Relaxed surfaces of Rb2Se2O7 (P1)

Miller indices refer to the conventional cell with roughly a = 5.8 Å, b = 7.5 Å, c = 5.5 Å, alpha = 106.0°, beta = 90.7°, gamma = 112.0°. A slab's termination, or an adsorbate's site, needn't be the most stable one. Unless it was free, the lattice is the bulk crystal's, which may come from another functional.

A (010) slab (14 O, 4 Rb and 4 Se atoms), relaxed in r2SCAN with the first 10 atoms held:
22
Lattice="5.426 0 0 -0.0667 5.7608 0 0 0 27.402" pbc="T T F"
O 5.216 1.8 11.215
O 4.502 4.438 11.357
Se 0.243 3.33 11.494
Rb 2.471 0.481 12.151
O 1.222 3.525 12.771
O 3.651 5.755 14.631
O 0.853 0.921 14.67
Se 5.14 0.054 15.406
Rb 2.604 3.094 15.393
O 0.107 4.381 16.009
O 0.276 2.68 7.994
O 2.774 3.782 7.982
Rb 4.713 5.738 8.627
Se 1.722 2.808 8.704
O 2.295 1.4 9.28
O 1.375 3.829 10.193
O 4.795 1.113 16.86
O 3.146 4.863 17.959
O 2.518 1.749 18.093
Se 3.687 0.636 18.21
Rb 0.462 3.562 18.733
O 4.673 0.812 19.483

A (1-11) slab (21 O, 6 Rb and 6 Se atoms), relaxed in r2SCAN with the first 13 atoms held:
33
Lattice="7.6317 0 0 3.8356 6.9961 0 0 0 27.4883" pbc="T T F"
O 3.098 5.198 11.715
O 8.347 2.346 11.861
Rb 7.909 5.299 12.804
O 2.086 0.357 13.147
O 5.711 0.571 13.147
Se 1.446 1.839 13.215
O 5.855 3.259 13.437
O 2.375 2.951 13.94
Se 6.025 1.809 14.144
Rb 4.122 5.338 14.407
O 7.792 1.625 14.493
O 5.416 1.66 15.627
O 6.868 5.804 15.773
O 6.077 6.241 8.045
Rb 1.529 1.96 8.939
O 7.179 3.938 9.075
O 3.5 4.026 9.304
Se 6.747 5.486 9.299
O 11.06 6.78 9.52
O 7.84 6.38 10.104
Se 3.699 5.349 10.224
Rb 5.538 1.899 10.547
O 5.479 5.338 10.6
Rb 2.607 1.815 16.611
O 4.35 6.814 17.144
O 8.084 3.804 17.199
Se 7.558 5.339 17.171
O 4.185 4.106 17.257
O 8.571 6.443 17.774
Se 4.496 5.48 18.072
Rb 6.31 1.716 18.279
O 6.265 5.35 18.443
O 3.878 5.625 19.543

A (01-1) slab (21 O, 6 Rb and 6 Se atoms), relaxed in r2SCAN with the first 13 atoms held:
33
Lattice="5.7611 0 0 -2.7538 7.4882 0 0 0 30.4759" pbc="T T F"
O 0.532 0.257 12.844
O 1.316 4.005 12.791
O -1.33 4.188 13.465
Se 0.194 4.649 13.759
Rb 2.684 1.704 14.102
O 0.378 6.231 14.057
O -0.428 1.511 15.407
O 0.676 3.967 15.383
Rb 3.081 6.225 15.42
Se -0.385 2.845 16.327
O 3.938 3.583 16.45
O 1.253 6.455 17.632
O 0.469 2.707 17.685
O 1.378 1.739 8.09
O 4.486 2.001 8.761
Se 0.262 2.434 9.018
Rb 0.145 7.045 9.156
O 0.456 4.028 9.277
O 2.947 6.728 10.369
O 0.69 1.81 10.699
Rb 3.195 3.851 10.782
Se 5.524 0.457 11.445
O 3.989 0.975 11.549
O -1.415 6.379 18.22
Se 0.068 6.877 18.651
O 2.861 0.95 19.115
Rb 2.644 4.033 19.071
O 0.612 6.019 20.111
Rb -0.094 0.907 20.201
O -0.583 3.651 20.604
O -1.904 5.921 21.211
Se -0.503 5.117 21.31
O 0.369 5.224 22.639
